Relaxed surfaces of In3N2 (P3m1)

Miller indices refer to the conventional cell with roughly a = 3.5 Å, c = 32.8 Å. A slab's termination, or an adsorbate's site, needn't be the most stable one. Unless it was free, the lattice is the bulk crystal's, which may come from another functional.

A (0001) slab (12 In and 8 N atoms), relaxed in r2SCAN+rVV10 with the first 15 atoms held:
20
Lattice="3.5383 0 0 -1.7691 3.0642 0 0 0 44.7613" pbc="T T F"
N 0 2.043 12.206
In 0 0 12.91
N 0 0 15.067
In 0 2.043 15.765
N 0 2.043 17.925
In 0 0 18.619
N 0 0 20.781
In 0 2.043 21.472
N 0 2.043 23.636
In 0 0 24.323
N 0 0 26.491
In 0 2.043 27.174
N 0 2.043 29.347
In 0 0 30.065
In 0 0 32.948
In 0 0 7.152
N 0 0 9.354
In 0 2.043 10.047
In 1.769 1.021 35.297
In 0 2.043 37.849

A (10-11) slab (48 In and 32 N atoms), relaxed in r2SCAN+rVV10 with the first 30 atoms held:
80
Lattice="3.5383 0 0 1.7691 32.8742 0 0 0 26.5768" pbc="T T F"
In 1.769 11.089 11.288
In 3.538 2.465 11.507
N 1.769 13.242 11.49
N 3.538 4.609 11.707
In 1.769 16.768 11.82
In 3.538 27.73 11.82
In 3.538 8.153 12.039
N 1.769 18.927 12.022
N 3.538 10.303 12.24
In 1.769 22.485 12.355
In 3.538 13.834 12.571
In 1.769 25.356 12.624
N 3.538 15.99 12.773
In 3.538 19.512 13.102
N 3.538 21.675 13.305
In 1.769 32.279 13.272
N 3.538 1.561 13.474
In 3.538 5.12 13.807
N 3.538 7.267 14.008
In 3.538 29.884 14.073
In 3.538 10.804 14.339
N 3.538 12.957 14.541
In 1.769 2.179 14.557
N 1.769 4.324 14.758
In 3.538 16.483 14.871
In 1.769 27.444 14.871
In 1.769 7.867 15.09
N 3.538 18.642 15.073
N 1.769 10.018 15.291
In 3.538 22.2 15.406
In 3.538 0.211 6.591
N 3.538 2.071 7.445
In 3.538 30.762 7.659
N 3.538 7.786 7.932
In 3.538 5.747 7.988
In 1.769 2.647 8.391
In 3.538 11.501 8.489
N 3.538 13.538 8.451
In 1.769 28.34 8.515
N 1.769 4.796 8.674
In 1.769 8.388 8.896
In 3.538 17.251 9.041
N 3.538 19.29 9.007
N 1.769 10.533 9.15
In 1.769 14.115 9.434
In 3.538 25.983 9.406
In 3.538 23.091 9.557
N 1.769 16.264 9.677
In 1.769 19.877 9.984
In 3.538 32.586 10.057
N 1.769 22.053 10.212
N 1.769 1.813 10.464
In 1.769 5.418 10.797
N 1.769 7.56 10.968
In 1.769 30.223 10.957
In 3.538 25.046 15.327
In 1.769 13.59 15.578
N 1.769 15.735 15.828
In 1.769 19.282 16.096
N 1.769 21.437 16.338
In 3.538 31.79 16.376
N 1.769 1.091 16.52
In 1.769 4.762 16.939
N 1.769 6.911 17.094
In 3.538 1.962 17.351
In 1.769 10.513 17.462
N 1.769 12.666 17.591
In 3.538 27.372 17.624
N 3.538 3.953 17.751
In 3.538 7.764 17.914
In 1.769 16.251 18.008
In 1.769 29.877 18.041
N 1.769 18.414 18.128
In 1.769 24.951 18.061
N 3.538 9.756 18.32
In 3.538 13.502 18.411
In 1.769 22.098 18.503
N 3.538 15.491 18.852
In 3.538 19.292 18.904
N 3.538 21.292 19.303

A (0001) slab (12 In and 8 N atoms), relaxed in r2SCAN+rVV10 with the first 16 atoms held:
20
Lattice="3.5383 0 0 -1.7691 3.0642 0 0 0 44.7163" pbc="T T F"
N 0 0 11.646
In 0 2.043 12.362
N 0 2.043 14.516
In 0 0 15.22
N 0 0 17.377
In 0 2.043 18.075
N 0 2.043 20.235
In 0 0 20.929
N 0 0 23.091
In 0 2.043 23.781
N 0 2.043 25.946
In 0 0 26.633
N 0 0 28.801
In 0 2.043 29.484
N 0 2.043 31.657
In 0 0 32.375
In 0 2.043 7.046
In 0 0 9.48
In 0 0 35.278
In 1.769 1.021 37.775

A (10-10) slab (48 In and 32 N atoms), relaxed in r2SCAN+rVV10 with the first 31 atoms held:
80
Lattice="3.5383 0 0 0 32.7311 0 0 0 26.597" pbc="T T F"
In 1.769 28.042 11.256
N 0 2.142 12.277
In 0 5.716 12.277
N 0 7.873 12.277
In 0 11.425 12.277
N 0 13.587 12.277
In 0 17.129 12.277
N 0 19.297 12.277
In 0 22.871 12.277
In 0 25.754 12.277
In 0 32.707 12.277
In 1.769 2.858 13.298
N 1.769 5.012 13.298
In 1.769 8.571 13.298
N 1.769 10.731 13.298
In 1.769 14.277 13.298
N 1.769 16.442 13.298
In 1.769 19.98 13.298
N 1.769 22.152 13.298
In 1.769 30.397 13.298
In 0 28.042 14.32
N 1.769 2.142 15.341
In 1.769 5.716 15.341
N 1.769 7.873 15.341
In 1.769 11.425 15.341
N 1.769 13.587 15.341
In 1.769 17.129 15.341
N 1.769 19.297 15.341
In 1.769 22.871 15.341
In 1.769 25.754 15.341
In 1.769 32.707 15.341
In 1.769 30.512 6.808
In 0 28.284 8.092
In 1.769 0.007 8.734
In 1.769 26.049 8.995
N 1.769 7.808 9.243
N 1.769 13.596 9.225
N 1.769 19.376 9.24
N 1.769 1.974 9.278
In 1.769 5.782 9.463
In 1.769 11.572 9.451
In 1.769 17.347 9.463
In 1.769 23.214 9.452
In 0 2.695 10.134
In 0 8.507 10.143
In 0 14.263 10.149
N 0 4.871 10.216
N 0 10.667 10.199
N 0 16.426 10.191
In 0 20.047 10.158
N 0 22.238 10.181
In 0 30.542 10.152
In 0 2.864 16.339
N 0 5.013 16.349
In 0 8.597 16.315
In 0 14.314 16.314
In 0 20.03 16.303
N 0 22.199 16.35
N 0 10.748 16.356
N 0 16.473 16.363
In 0 30.626 16.741
In 1.769 28.216 17.326
In 0 25.902 18.033
N 0 2.041 18.408
N 0 7.843 18.402
N 0 13.588 18.404
N 0 19.345 18.403
In 0 5.693 18.471
In 0 11.434 18.478
In 0 17.181 18.485
In 0 23.036 18.45
In 0 32.627 18.919
In 1.769 2.984 19.142
In 1.769 14.49 19.149
In 1.769 20.282 19.1
In 1.769 8.745 19.154
N 1.769 22.31 19.319
N 1.769 5 19.379
N 1.769 10.765 19.401
N 1.769 16.512 19.402

A (10-10) slab (48 In and 32 N atoms), relaxed in r2SCAN+rVV10 with the first 30 atoms held:
80
Lattice="3.5383 0 0 0 32.7311 0 0 0 25.5756" pbc="T T F"
N 0 2.142 11.256
In 0 5.716 11.256
N 0 7.873 11.256
In 0 11.425 11.256
N 0 13.587 11.256
In 0 17.129 11.256
N 0 19.297 11.256
In 0 22.871 11.256
In 0 25.754 11.256
In 0 32.707 11.256
In 1.769 2.858 12.277
N 1.769 5.012 12.277
In 1.769 8.571 12.277
N 1.769 10.731 12.277
In 1.769 14.277 12.277
N 1.769 16.442 12.277
In 1.769 19.98 12.277
N 1.769 22.152 12.277
In 1.769 30.397 12.277
In 0 28.042 13.298
N 1.769 2.142 14.32
In 1.769 5.716 14.32
N 1.769 7.873 14.32
In 1.769 11.425 14.32
N 1.769 13.587 14.32
In 1.769 17.129 14.32
N 1.769 19.297 14.32
In 1.769 22.871 14.32
In 1.769 25.754 14.32
In 1.769 32.707 14.32
In 0 27.865 6.713
N 1.769 7.806 8.226
N 1.769 13.591 8.199
N 1.769 19.342 8.205
In 1.769 25.907 8.157
N 1.769 1.859 8.318
In 1.769 5.782 8.441
In 1.769 11.568 8.425
In 1.769 17.314 8.426
In 1.769 23.109 8.435
In 0 30.204 8.452
In 1.769 32.554 8.539
In 0 2.68 9.111
In 0 8.508 9.125
In 0 14.253 9.129
In 0 19.997 9.14
N 0 4.855 9.181
N 0 10.665 9.177
N 0 16.412 9.173
N 0 22.163 9.191
In 1.769 28.176 10.156
In 0 2.884 15.291
N 0 5.025 15.334
In 0 8.6 15.294
N 0 10.75 15.336
In 0 14.322 15.292
N 0 16.481 15.347
In 0 20.034 15.28
N 0 22.2 15.32
In 0 30.283 15.467
In 0 25.98 16.9
In 1.769 28.373 17.241
In 0 32.641 17.341
N 0 2.067 17.373
N 0 7.851 17.384
N 0 13.601 17.383
N 0 19.382 17.39
In 0 23.104 17.391
In 0 5.705 17.457
In 0 11.449 17.457
In 0 17.215 17.469
In 1.769 2.994 18.118
In 1.769 8.759 18.133
In 1.769 14.513 18.119
In 1.769 20.346 18.064
N 1.769 22.378 18.266
N 1.769 5.008 18.365
N 1.769 10.778 18.379
N 1.769 16.534 18.377
In 1.769 30.774 18.909
